Relaxed surfaces of Ca5P3 (Pnma)

Miller indices refer to the conventional cell with roughly a = 7.7 Å, b = 8.7 Å, c = 11.8 Å. A slab's termination, or an adsorbate's site, needn't be the most stable one. Unless it was free, the lattice is the bulk crystal's, which may come from another functional.

A (100) slab (40 Ca and 24 P atoms, net moment 8 μB), relaxed in r2SCAN+rVV10 with the first 24 atoms held:
64
Lattice="8.725 0 0 0 11.8748 0 0 0 29.2802" pbc="T T F"
P 0.026 7.958 12.302
P 4.336 7.958 12.302
P 2.181 11.66 12.297
Ca 6.544 5.96 12.464
Ca 2.181 5.915 13.009
P 6.544 0.215 13.177
P 4.389 3.917 13.172
P 8.699 3.917 13.172
Ca 6.544 9.38 13.909
Ca 2.181 9.367 14.007
Ca 0.256 0.996 14.157
Ca 4.107 0.996 14.157
Ca 4.618 6.933 15.123
Ca 8.469 6.933 15.123
Ca 6.544 3.43 15.273
Ca 2.181 3.443 15.371
P 2.181 6.152 16.104
P 0.026 9.854 16.109
P 4.336 9.854 16.109
Ca 6.544 11.852 16.271
Ca 2.181 0.023 16.816
P 4.389 2.021 16.978
P 8.699 2.021 16.978
P 6.544 5.723 16.983
Ca 4.488 7.341 7.462
Ca 8.6 7.341 7.462
Ca 2.181 3.365 7.894
Ca 6.544 3.453 7.945
P 2.181 6.088 8.409
Ca 6.544 11.656 8.387
P 0.007 9.831 8.671
P 4.356 9.831 8.671
Ca 2.181 11.725 8.754
P 6.544 5.93 9.135
P 4.369 2.108 9.239
P 8.719 2.108 9.239
Ca 2.181 8.49 10.214
Ca 6.544 8.504 10.192
Ca 0.244 5.093 10.315
Ca 4.119 5.093 10.315
Ca 4.603 10.982 11.257
Ca 8.485 10.982 11.257
Ca 2.181 2.47 11.469
Ca 6.544 2.465 11.494
Ca 2.181 8.403 17.786
Ca 6.544 8.407 17.812
Ca 0.24 5.044 18.023
Ca 4.122 5.044 18.023
Ca 4.606 11.03 18.965
Ca 8.481 11.03 18.965
Ca 2.181 2.567 19.088
Ca 6.544 2.553 19.066
P 0.006 8.045 20.041
P 4.356 8.045 20.041
P 2.181 11.868 20.145
Ca 6.544 5.788 20.526
P 4.369 3.893 20.609
P 8.718 3.893 20.609
P 6.544 0.151 20.872
Ca 2.181 5.719 20.893
Ca 2.181 9.39 21.335
Ca 6.544 9.302 21.386
Ca 0.125 1.404 21.818
Ca 4.237 1.404 21.818

A (001) slab (20 Ca and 12 P atoms, net moment 4 μB), relaxed in r2SCAN+rVV10 with the first 12 atoms held:
32
Lattice="7.6133 0 0 0 8.725 0 0 0 25.972" pbc="T T F"
Ca 5.227 0.256 11.013
Ca 5.227 4.107 11.013
P 0.435 4.389 12.038
P 0.435 8.699 12.038
Ca 2.634 2.181 12.512
Ca 2.536 6.544 12.525
Ca 6.343 6.544 13.447
Ca 6.441 2.181 13.46
P 4.241 4.389 13.934
P 4.241 8.699 13.934
Ca 1.42 0.256 14.959
Ca 1.42 4.107 14.959
Ca 5.615 2.181 7.627
Ca 5.562 6.544 7.672
Ca 2.39 4.459 8.305
Ca 2.39 8.629 8.305
P 7.117 0.003 8.408
P 7.117 4.36 8.408
P 3.443 2.181 9.568
P 3.612 6.544 9.842
Ca 0.462 2.181 10.085
Ca 0.349 6.544 10.119
Ca 4.269 2.181 15.887
Ca 4.156 6.544 15.853
P 7.419 6.544 16.13
P 7.25 2.181 16.404
P 3.31 0.003 17.564
P 3.31 4.36 17.564
Ca 6.196 4.459 17.667
Ca 6.196 8.629 17.667
Ca 1.808 2.181 18.345
Ca 1.755 6.544 18.3

A (011) slab (40 Ca and 24 P atoms, net moment 8 μB), relaxed in r2SCAN+rVV10:
64
Lattice="7.6133 0 0 0 14.7355 0 0 0 28.5211" pbc="T T F"
Ca 6.237 3.752 7.838
Ca 5.183 11.12 7.838
Ca 4.847 6.981 7.901
Ca 6.573 14.348 7.901
P 7.509 6.291 8.493
P 3.911 13.659 8.493
Ca 3.383 1.621 8.945
Ca 0.424 8.989 8.945
P 0.312 1.759 8.988
P 3.495 9.127 8.988
Ca 1.397 4.239 9.608
Ca 2.409 11.607 9.608
P 4.201 4.611 9.664
P 7.219 11.979 9.664
Ca 2.489 7.154 10.792
Ca 1.317 14.522 10.792
Ca 6.317 6.287 11.152
Ca 5.103 13.655 11.152
Ca 6.302 2.363 11.34
Ca 5.118 9.731 11.34
P 3.487 1.238 12.034
P 0.319 8.606 12.034
P 0.54 4.448 12.304
P 3.267 11.816 12.304
Ca 3.478 4.12 12.445
Ca 0.329 11.488 12.445
P 4.205 7.192 13.082
P 7.215 14.56 13.082
Ca 1.222 2.254 14.024
Ca 1.435 6.444 14
Ca 2.585 9.621 14.024
Ca 2.371 13.812 14
Ca 5.029 1.473 14.498
Ca 6.178 4.651 14.521
Ca 6.391 8.841 14.498
Ca 5.242 12.019 14.521
P 3.408 3.903 15.439
P 0.399 11.27 15.439
Ca 4.136 6.974 16.076
Ca 7.284 14.342 16.076
P 7.074 6.647 16.217
P 4.346 14.014 16.217
P 7.294 2.489 16.488
P 4.126 9.856 16.488
Ca 2.496 1.364 17.181
Ca 1.311 8.732 17.181
Ca 1.296 4.808 17.369
Ca 2.511 12.176 17.369
Ca 5.124 3.941 17.729
Ca 6.296 11.309 17.729
P 3.412 6.484 18.857
Ca 6.216 6.856 18.913
P 0.394 13.852 18.857
Ca 5.204 14.224 18.913
P 4.118 1.968 19.533
P 7.302 9.335 19.533
Ca 7.189 2.106 19.576
Ca 4.231 9.473 19.576
P 0.104 4.804 20.028
P 3.702 12.172 20.028
Ca 2.766 4.114 20.62
Ca 1.041 11.482 20.62
Ca 1.376 7.343 20.684
Ca 2.43 14.711 20.684

A (102) slab (60 Ca and 36 P atoms, net moment 10 μB), relaxed in r2SCAN+rVV10 with the first 35 atoms held:
96
Lattice="8.725 0 0 0 19.3096 0 0 0 28.5688" pbc="T T F"
Ca 0.256 17.1 11.695
Ca 4.107 17.1 11.695
Ca 6.544 14.806 12.192
P 2.181 5.429 12.276
Ca 4.618 6.683 12.289
Ca 8.469 6.683 12.289
Ca 0.256 3.218 12.466
Ca 4.107 3.218 12.466
P 6.544 4.472 12.478
Ca 2.181 14.404 12.563
Ca 4.618 12.111 13.06
Ca 8.469 12.111 13.06
P 4.389 0.363 13.392
P 8.699 0.363 13.392
Ca 2.181 9.06 13.523
Ca 6.544 9.145 13.472
P 4.389 15.505 14.238
P 8.699 15.505 14.238
P 2.181 11.818 14.278
Ca 6.544 17.717 14.301
Ca 2.181 17.647 14.371
Ca 6.544 2.178 14.568
Ca 2.181 1.72 14.868
Ca 2.181 5.491 15.136
Ca 6.544 5.56 15.066
P 0.026 7.702 15.198
P 4.336 7.702 15.198
P 6.544 11.389 15.158
Ca 6.544 14.147 15.914
P 0.026 3.534 16.044
P 4.336 3.534 16.044
Ca 2.181 14.063 15.965
Ca 0.256 11.096 16.377
Ca 4.107 11.096 16.377
Ca 6.544 8.803 16.874
Ca 0.011 8.532 7.313
Ca 4.352 8.532 7.313
Ca 6.544 1.976 7.593
Ca 0.046 12.123 7.63
Ca 4.317 12.123 7.63
P 6.544 10.294 7.679
P 2.181 10.244 7.802
Ca 2.181 1.393 7.855
Ca 4.7 18.383 8.435
Ca 8.388 18.383 8.435
Ca 6.544 14.949 8.842
Ca 2.181 15.014 8.974
P 4.413 6.453 9.125
P 8.674 6.453 9.125
P 4.408 2.063 9.458
P 8.679 2.063 9.458
Ca 2.181 4.679 9.515
P 2.181 17.805 9.503
Ca 6.544 4.631 9.672
Ca 6.544 8.251 9.915
Ca 2.181 8.058 10.074
Ca 6.544 11.472 10.364
P 0.04 13.641 10.397
P 4.323 13.641 10.397
P 6.544 17.325 10.407
Ca 2.181 11.37 10.545
Ca 2.181 0.758 11.255
Ca 6.544 0.832 11.277
P 4.383 9.639 11.551
P 8.705 9.639 11.551
P 6.544 18.288 17.026
P 2.181 18.589 16.956
Ca 2.181 8.397 17.145
Ca 4.473 0.76 17.163
Ca 8.615 0.76 17.163
Ca 0.066 16.673 17.489
Ca 4.296 16.673 17.489
Ca 4.601 6.072 17.824
Ca 8.487 6.072 17.824
P 0.048 13.633 18.08
P 4.315 13.633 18.08
Ca 2.181 3.119 18.219
Ca 6.544 3.175 18.414
Ca 6.544 11.84 18.73
P 4.379 9.539 18.957
P 8.709 9.539 18.957
Ca 2.181 11.759 19.036
P 2.181 5.797 19.23
P 0.015 1.919 19.736
P 4.348 1.919 19.736
P 6.544 5.624 19.958
Ca 6.544 15.428 19.981
Ca 2.181 19.078 20.033
Ca 2.181 15.39 20.123
Ca 6.544 19.033 20.079
P 0.016 17.087 20.261
P 4.346 17.087 20.261
Ca 6.544 8.334 20.379
Ca 2.181 8.237 20.473
Ca 0.134 4.375 20.962
Ca 4.228 4.375 20.962
